Relaxed structures from a DFT study of interstitial Zn at the 90° Shockley partial in Si (Fd-3m)

They can include metastable forms and reference structures, such as a clean host or a free molecule. Learned potentials proposed many of the starting structures, and made any amorphous part.

The defect in the dipole's cell (Si576Zn, charge -2), relaxed in r2SCAN:
577
Lattice="18.8602 -18.9094 0.0129 21.0645 18.9094 -0.0214 0 0 15.3992" pbc="T T T"
Si 19.642 -16.149 0.015
Si 21.83 -15.346 0.018
Si 15.064 -13.003 0.012
Si 21.737 -12.988 0.014
Si 17.285 -12.208 0.015
Si 23.922 -12.157 0.013
Si 10.55 -9.859 0.015
Si 17.248 -9.845 0.013
Si 23.892 -9.814 0.01
Si 19.471 -9.06 0.013
Si 19.492 -6.704 0.014
Si 26.116 -6.688 0.004
Si 8.262 -5.882 0.009
Si 15.058 -5.9 0.007
Si 21.714 -5.915 0.013
Si 28.332 -5.922 0.025
Si 21.8 -3.564 0.016
Si 28.378 -3.574 0.035
Si 15.159 -3.537 0.008
Si 3.683 -2.756 0.018
Si 17.423 -2.76 0.01
Si 24.021 -2.779 0.012
Si 17.731 -0.414 0.018
Si 24.261 -0.442 -0.006
Si 1.086 0.397 0.026
Si 19.959 0.399 0.002
Si 20.266 2.744 0.012
Si 34.01 2.698 0.002
Si 7.345 2.793 0.002
Si 13.754 2.887 0.02
Si 22.508 3.547 0.012
Si 29.305 3.461 0.042
Si 36.219 3.542 -0.001
Si 15.965 3.596 0.011
Si 16.025 5.933 0.012
Si 22.626 5.903 0.008
Si 29.367 5.87 0.02
Si 18.236 6.703 0.006
Si 24.866 6.685 0.007
Si 31.614 6.656 -0.005
Si 18.254 9.05 0.006
Si 24.899 9.05 0.004
Si 11.643 9.064 -0.008
Si 13.851 9.824 0.025
Si 20.461 9.847 -0.001
Si 27.131 9.833 0.013
Si 20.425 12.202 -0.005
Si 27.107 12.208 0
Si 16.024 12.93 -0.013
Si 22.634 12.995 -0.006
Si 22.539 15.354 -0.01
Si 18.107 16.131 -0.015
Si 30.597 -2.843 0.144
Si 3.353 -0.396 0.078
Si 7.634 0.43 0.071
Si 13.825 12.157 0.055
Si 13.353 0.605 0.265
Si 31.17 -0.601 0.643
Si 11.141 0.615 1.259
Si 33.37 -0.615 1.667
Si 11.719 -3.43 1.808
Si 10.586 2.867 1.762
Si 16.321 -16.149 1.937
Si 18.522 -15.347 1.941
Si 18.418 -12.991 1.937
Si 25.025 -12.955 1.924
Si 13.891 -12.257 1.935
Si 20.625 -12.199 1.937
Si 13.885 -9.866 1.928
Si 20.585 -9.845 1.935
Si 27.183 -9.813 1.909
Si 16.121 -9.067 1.94
Si 29.403 -9.091 1.927
Si 9.428 -9.041 1.942
Si 22.793 -9.043 1.937
Si 29.394 -6.769 1.934
Si 16.151 -6.694 1.944
Si 22.811 -6.695 1.936
Si 9.434 -6.64 1.93
Si 18.392 -5.913 1.942
Si 25.026 -5.913 1.93
Si 11.68 -5.828 1.87
Si 18.493 -3.553 1.948
Si 25.102 -3.564 1.931
Si 4.838 -3.532 1.947
Si 33.754 -2.906 1.926
Si 20.733 -2.755 1.942
Si 14.049 -2.707 1.912
Si 20.981 -0.404 1.945
Si 27.532 -0.433 1.868
Si 23.219 0.403 1.915
Si 37.714 0.401 1.91
Si 16.978 2.748 1.942
Si 23.601 2.74 1.933
Si 4.079 2.763 1.933
Si 32.726 3.386 1.918
Si 19.202 3.542 1.94
Si 25.886 3.497 1.93
Si 6.231 3.611 1.906
Si 12.722 3.725 1.925
Si 32.718 5.802 1.915
Si 19.309 5.896 1.933
Si 25.989 5.872 1.921
Si 12.742 6.034 1.933
Si 14.959 6.734 1.937
Si 21.53 6.698 1.932
Si 8.344 6.772 1.864
Si 28.265 9.034 1.94
Si 14.957 9.062 1.946
Si 21.562 9.057 1.928
Si 17.159 9.841 1.931
Si 23.786 9.848 1.926
Si 17.12 12.183 1.927
Si 23.76 12.212 1.923
Si 19.311 12.986 1.921
Si 25.983 13.011 1.926
Si 19.213 15.337 1.912
Si 21.399 16.142 1.913
Si 21.085 18.502 1.922
Si 31.588 -6.004 2.016
Si 27.317 -2.791 1.953
Si 7.062 -2.704 1.956
Si 14.534 -0.382 2.011
Si 4.484 0.416 1.999
Si 16.746 0.397 1.968
Si 30.375 2.649 2.015
Si 28.245 6.641 1.96
Si 31.57 -3.677 2.081
Si 6.797 -0.337 2.107
Si 29.769 0.335 2.271
Si 11.242 -0.345 3.466
Si 34.265 0.337 3.675
Si 9.475 3.686 3.696
Si 26.083 -9.065 3.842
Si 12.768 -9.035 3.845
Si 12.785 -6.639 3.825
Si 10.66 -2.651 3.755
Si 24.262 -0.405 3.834
Si 36.574 -0.418 3.782
Si 1.106 0.405 3.843
Si 26.477 0.382 3.782
Si 33.98 2.701 3.819
Si 13.697 2.778 3.832
Si 36.205 3.529 3.83
Si 9.453 6.011 3.766
Si 31.602 6.632 3.849
Si 24.878 6.686 3.845
Si 24.915 9.06 3.846
Si 20.417 12.193 3.847
Si 27.148 12.254 3.847
Si 22.624 12.986 3.845
Si 22.522 15.342 3.838
Si 18.108 16.143 3.835
Si 19.648 -16.146 3.866
Si 21.834 -15.341 3.869
Si 15.058 -13.015 3.855
Si 21.732 -12.991 3.862
Si 17.281 -12.217 3.86
Si 23.925 -12.191 3.859
Si 10.544 -9.874 3.861
Si 17.251 -9.853 3.859
Si 23.883 -9.848 3.858
Si 19.475 -9.063 3.86
Si 19.502 -6.704 3.86
Si 26.078 -6.737 3.854
Si 28.295 -6.032 3.853
Si 15.04 -5.877 3.866
Si 21.724 -5.905 3.86
Si 8.322 -5.804 3.864
Si 28.309 -3.723 3.861
Si 21.821 -3.551 3.859
Si 34.818 -3.619 3.879
Si 15.115 -3.503 3.875
Si 8.315 -3.39 3.854
Si 3.658 -2.765 3.863
Si 24.045 -2.758 3.854
Si 17.399 -2.748 3.874
Si 3.339 -0.404 3.868
Si 17.703 -0.401 3.938
Si 13.438 0.42 3.904
Si 19.952 0.397 3.901
Si 20.271 2.742 3.867
Si 26.976 2.703 3.878
Si 7.301 2.896 3.857
Si 15.915 3.547 3.862
Si 22.515 3.545 3.858
Si 29.354 5.82 3.908
Si 16.004 5.899 3.861
Si 22.634 5.905 3.853
Si 18.219 6.683 3.856
Si 11.648 6.773 3.853
Si 18.244 9.033 3.852
Si 11.638 9.095 3.86
Si 13.857 9.816 3.876
Si 20.452 9.837 3.852
Si 27.15 9.865 3.856
Si 13.837 12.14 3.905
Si 16.02 12.949 3.861
Si 30.447 -2.863 4.013
Si 29.312 3.421 3.97
Si 7.712 0.605 4.123
Si 29.881 -0.614 4.518
Si 9.915 0.608 5.126
Si 27.673 -0.606 5.522
Si 10.453 2.853 5.629
Si 11.709 -3.441 5.74
Si 33.41 -0.434 5.7
Si 37.702 0.394 5.701
Si 8.358 6.753 5.716
Si 21.108 18.51 5.74
Si 16.298 -16.157 5.781
Si 18.506 -15.357 5.789
Si 18.409 -12.999 5.788
Si 25.024 -12.941 5.797
Si 13.931 -12.213 5.781
Si 20.618 -12.207 5.789
Si 20.578 -9.852 5.787
Si 13.904 -9.838 5.769
Si 27.19 -9.823 5.762
Si 16.137 -9.055 5.782
Si 22.786 -9.056 5.782
Si 29.396 -9.06 5.795
Si 9.427 -9.049 5.788
Si 9.433 -6.65 5.785
Si 16.166 -6.689 5.78
Si 22.801 -6.709 5.786
Si 29.386 -6.736 5.802
Si 31.594 -5.999 5.838
Si 18.405 -5.91 5.785
Si 25.012 -5.936 5.779
Si 11.675 -5.837 5.763
Si 18.512 -3.555 5.785
Si 25.067 -3.599 5.784
Si 4.823 -3.549 5.779
Si 27.279 -2.889 5.77
Si 20.756 -2.752 5.787
Si 33.696 -2.798 5.776
Si 7.032 -2.707 5.77
Si 14.01 -2.702 5.823
Si 21.051 -0.406 5.801
Si 4.325 0.41 5.819
Si 23.283 0.406 5.787
Si 16.966 2.743 5.792
Si 4.084 2.775 5.781
Si 23.601 2.752 5.786
Si 19.196 3.538 5.787
Si 25.869 3.532 5.784
Si 32.848 3.502 5.778
Si 6.241 3.633 5.8
Si 12.669 3.581 5.758
Si 12.709 5.927 5.765
Si 19.307 5.894 5.781
Si 25.976 5.895 5.779
Si 32.775 5.876 5.77
Si 14.924 6.691 5.785
Si 21.532 6.69 5.779
Si 28.228 6.664 5.805
Si 14.94 9.031 5.797
Si 21.563 9.049 5.775
Si 28.26 9.048 5.784
Si 17.149 9.81 5.777
Si 23.787 9.836 5.772
Si 17.122 12.152 5.771
Si 23.756 12.2 5.767
Si 19.307 12.985 5.769
Si 25.975 12.997 5.77
Si 19.217 15.342 5.761
Si 21.405 16.146 5.764
Si 31.565 -3.675 5.884
Si 6.533 -0.372 5.881
Si 16.58 0.404 5.859
Si 30.624 2.674 5.881
Si 14.264 -0.343 5.954
Si 31.222 0.364 6.152
Si 9.819 -0.371 7.311
Si 26.756 0.338 7.549
Si 10.412 -2.681 7.597
Si 34.513 0.366 7.59
Si 9.471 3.678 7.589
Si 9.444 6.001 7.643
Si 19.645 -16.149 7.713
Si 21.832 -15.345 7.717
Si 15.065 -13 7.711
Si 21.738 -12.988 7.713
Si 17.286 -12.205 7.715
Si 23.922 -12.157 7.713
Si 10.545 -9.869 7.715
Si 17.252 -9.841 7.712
Si 23.892 -9.815 7.71
Si 12.776 -9.057 7.697
Si 19.476 -9.054 7.713
Si 26.1 -9.031 7.688
Si 12.806 -6.674 7.675
Si 19.503 -6.694 7.714
Si 26.115 -6.69 7.704
Si 8.262 -5.882 7.709
Si 15.057 -5.902 7.707
Si 21.729 -5.9 7.713
Si 28.329 -5.923 7.724
Si 28.368 -3.576 7.733
Si 34.805 -3.637 7.676
Si 8.19 -3.508 7.698
Si 15.16 -3.539 7.708
Si 21.831 -3.542 7.715
Si 3.684 -2.755 7.717
Si 17.425 -2.759 7.71
Si 24.064 -2.747 7.708
Si 17.74 -0.414 7.72
Si 24.435 -0.407 7.653
Si 36.724 -0.413 7.655
Si 1.092 0.399 7.723
Si 19.973 0.399 7.705
Si 20.273 2.744 7.712
Si 27.018 2.697 7.67
Si 34.01 2.702 7.706
Si 7.345 2.794 7.701
Si 13.752 2.887 7.72
Si 29.325 3.434 7.742
Si 22.516 3.546 7.713
Si 36.22 3.545 7.698
Si 15.962 3.598 7.712
Si 29.36 5.83 7.719
Si 16.023 5.934 7.711
Si 22.629 5.903 7.707
Si 31.604 6.641 7.696
Si 11.65 6.742 7.685
Si 18.236 6.704 7.706
Si 24.869 6.683 7.707
Si 18.254 9.049 7.704
Si 24.9 9.048 7.703
Si 11.641 9.066 7.693
Si 13.85 9.821 7.722
Si 20.461 9.847 7.699
Si 27.133 9.83 7.712
Si 13.823 12.154 7.749
Si 20.425 12.202 7.694
Si 27.108 12.206 7.699
Si 16.019 12.937 7.685
Si 22.634 12.994 7.693
Si 22.541 15.353 7.688
Si 18.102 16.132 7.682
Si 30.588 -2.855 7.847
Si 3.356 -0.396 7.777
Si 7.634 0.43 7.771
Si 13.347 0.605 7.966
Si 31.134 -0.61 8.336
Si 11.137 0.616 8.959
Si 33.336 -0.611 9.35
Si 11.718 -3.431 9.506
Si 10.584 2.868 9.462
Si 16.328 -16.148 9.633
Si 18.527 -15.345 9.638
Si 18.421 -12.989 9.636
Si 25.025 -12.955 9.624
Si 13.891 -12.258 9.635
Si 20.627 -12.196 9.636
Si 13.885 -9.867 9.628
Si 20.59 -9.84 9.634
Si 27.182 -9.813 9.61
Si 16.122 -9.066 9.639
Si 29.4 -9.088 9.629
Si 9.428 -9.042 9.641
Si 22.798 -9.037 9.637
Si 29.389 -6.766 9.637
Si 16.155 -6.692 9.642
Si 22.82 -6.686 9.636
Si 9.434 -6.641 9.629
Si 18.398 -5.909 9.64
Si 25.036 -5.9 9.631
Si 11.68 -5.829 9.569
Si 4.838 -3.532 9.646
Si 18.504 -3.548 9.644
Si 25.122 -3.547 9.636
Si 33.745 -2.901 9.62
Si 14.048 -2.707 9.61
Si 20.749 -2.749 9.638
Si 21.042 -0.401 9.624
Si 27.601 -0.416 9.598
Si 23.312 0.395 9.584
Si 37.722 0.403 9.599
Si 16.979 2.749 9.64
Si 23.626 2.741 9.627
Si 4.08 2.763 9.632
Si 32.727 3.383 9.624
Si 19.203 3.543 9.637
Si 25.912 3.498 9.62
Si 6.231 3.611 9.606
Si 12.72 3.726 9.625
Si 32.717 5.798 9.617
Si 19.31 5.896 9.632
Si 25.992 5.871 9.623
Si 12.741 6.035 9.632
Si 14.958 6.735 9.636
Si 21.532 6.697 9.631
Si 8.343 6.773 9.564
Si 28.268 9.028 9.637
Si 14.956 9.063 9.644
Si 21.563 9.056 9.627
Si 17.158 9.84 9.627
Si 23.787 9.847 9.625
Si 17.12 12.182 9.621
Si 23.76 12.212 9.622
Si 19.311 12.986 9.619
Si 25.983 13.011 9.624
Si 19.214 15.337 9.607
Si 21.4 16.142 9.61
Si 21.09 18.502 9.617
Si 31.589 -6.02 9.712
Si 27.342 -2.773 9.663
Si 7.062 -2.704 9.656
Si 14.533 -0.382 9.707
Si 4.485 0.416 9.699
Si 16.744 0.397 9.663
Si 30.378 2.647 9.729
Si 28.25 6.63 9.66
Si 31.573 -3.698 9.772
Si 6.798 -0.337 9.807
Si 29.812 0.339 9.997
Si 11.241 -0.345 11.165
Si 34.277 0.335 11.351
Si 9.474 3.686 11.397
Si 26.084 -9.058 11.543
Si 12.77 -9.034 11.545
Si 12.786 -6.637 11.524
Si 10.66 -2.651 11.453
Si 24.293 -0.401 11.549
Si 36.582 -0.416 11.468
Si 1.107 0.405 11.541
Si 26.512 0.387 11.501
Si 33.99 2.699 11.516
Si 13.698 2.778 11.53
Si 36.212 3.528 11.527
Si 9.453 6.011 11.466
Si 24.88 6.687 11.545
Si 18.244 9.033 11.549
Si 24.915 9.061 11.545
Si 20.417 12.192 11.545
Si 27.148 12.254 11.544
Si 22.624 12.986 11.543
Si 22.522 15.342 11.536
Si 18.112 16.143 11.53
Si 19.649 -16.146 11.565
Si 21.835 -15.34 11.568
Si 15.06 -13.015 11.554
Si 21.733 -12.989 11.562
Si 17.283 -12.216 11.559
Si 23.926 -12.188 11.559
Si 10.545 -9.872 11.561
Si 17.253 -9.852 11.558
Si 23.885 -9.844 11.558
Si 19.477 -9.061 11.559
Si 19.506 -6.702 11.559
Si 26.082 -6.728 11.557
Si 28.297 -6.019 11.56
Si 15.041 -5.876 11.564
Si 21.728 -5.901 11.56
Si 8.322 -5.804 11.563
Si 28.323 -3.706 11.574
Si 34.825 -3.626 11.563
Si 15.117 -3.502 11.571
Si 21.829 -3.547 11.559
Si 8.315 -3.389 11.553
Si 3.658 -2.765 11.562
Si 24.056 -2.751 11.558
Si 17.402 -2.748 11.568
Si 3.339 -0.404 11.567
Si 17.713 -0.403 11.622
Si 13.438 0.42 11.601
Si 19.97 0.394 11.572
Si 20.278 2.742 11.559
Si 26.983 2.711 11.583
Si 7.301 2.895 11.557
Si 15.915 3.548 11.56
Si 22.523 3.54 11.55
Si 29.359 5.824 11.616
Si 16.003 5.901 11.56
Si 22.637 5.902 11.551
Si 31.605 6.636 11.551
Si 18.22 6.683 11.554
Si 11.647 6.773 11.553
Si 11.638 9.095 11.559
Si 13.858 9.814 11.577
Si 20.452 9.836 11.551
Si 27.151 9.865 11.551
Si 13.839 12.137 11.606
Si 16.023 12.944 11.554
Si 30.476 -2.874 11.705
Si 29.318 3.426 11.679
Si 7.711 0.605 11.824
Si 29.941 -0.626 12.191
Si 9.915 0.608 12.825
Si 27.692 -0.56 13.279
Si 10.454 2.853 13.328
Si 11.71 -3.439 13.438
Si 33.473 -0.466 13.379
Si 37.701 0.393 13.397
Si 8.358 6.753 13.416
Si 21.107 18.509 13.438
Si 16.299 -16.158 13.481
Si 18.507 -15.358 13.488
Si 18.41 -12.999 13.488
Si 25.024 -12.94 13.497
Si 13.936 -12.21 13.48
Si 20.619 -12.206 13.488
Si 13.906 -9.835 13.469
Si 20.579 -9.85 13.487
Si 27.191 -9.823 13.462
Si 16.138 -9.054 13.481
Si 22.788 -9.052 13.482
Si 29.397 -9.06 13.495
Si 9.427 -9.046 13.487
Si 16.165 -6.689 13.479
Si 22.804 -6.704 13.487
Si 29.39 -6.736 13.503
Si 9.434 -6.648 13.484
Si 31.598 -6.001 13.541
Si 18.404 -5.912 13.482
Si 25.016 -5.923 13.482
Si 11.676 -5.835 13.462
Si 18.507 -3.556 13.482
Si 25.078 -3.582 13.491
Si 4.822 -3.55 13.478
Si 27.294 -2.858 13.484
Si 20.749 -2.755 13.482
Si 33.72 -2.821 13.472
Si 7.032 -2.708 13.469
Si 14.012 -2.701 13.52
Si 21.027 -0.407 13.488
Si 4.323 0.41 13.519
Si 16.586 0.403 13.548
Si 23.247 0.406 13.473
Si 16.968 2.742 13.488
Si 23.593 2.747 13.488
Si 4.083 2.775 13.481
Si 19.199 3.536 13.481
Si 25.856 3.536 13.479
Si 32.863 3.509 13.471
Si 6.24 3.633 13.501
Si 12.67 3.58 13.456
Si 12.71 5.927 13.464
Si 19.307 5.894 13.479
Si 25.977 5.899 13.481
Si 32.782 5.883 13.47
Si 14.925 6.691 13.486
Si 21.532 6.689 13.476
Si 28.228 6.677 13.505
Si 14.94 9.031 13.499
Si 21.562 9.048 13.474
Si 28.258 9.056 13.483
Si 17.15 9.809 13.476
Si 23.786 9.837 13.471
Si 17.124 12.151 13.469
Si 23.755 12.201 13.466
Si 19.308 12.985 13.468
Si 25.975 12.996 13.468
Si 19.217 15.342 13.46
Si 21.405 16.146 13.463
Si 31.581 -3.677 13.586
Si 6.532 -0.372 13.582
Si 14.268 -0.341 13.648
Si 30.635 2.683 13.587
Si 31.302 0.363 13.822
Si 9.82 -0.371 15.012
Zn 29.039 0.802 15.036
Si 10.413 -2.681 15.297
Si 26.534 0.316 15.261
Si 34.522 0.364 15.289
Si 9.472 3.677 15.288
Si 9.445 6.001 15.342
Si 12.78 -9.05 15.396
Si 26.101 -9.03 15.387
Si 12.809 -6.669 15.375
Si 34.814 -3.646 15.382
Si 8.19 -3.508 15.398
Si 36.731 -0.413 15.357
Si 26.98 2.698 15.375
Si 11.652 6.74 15.384
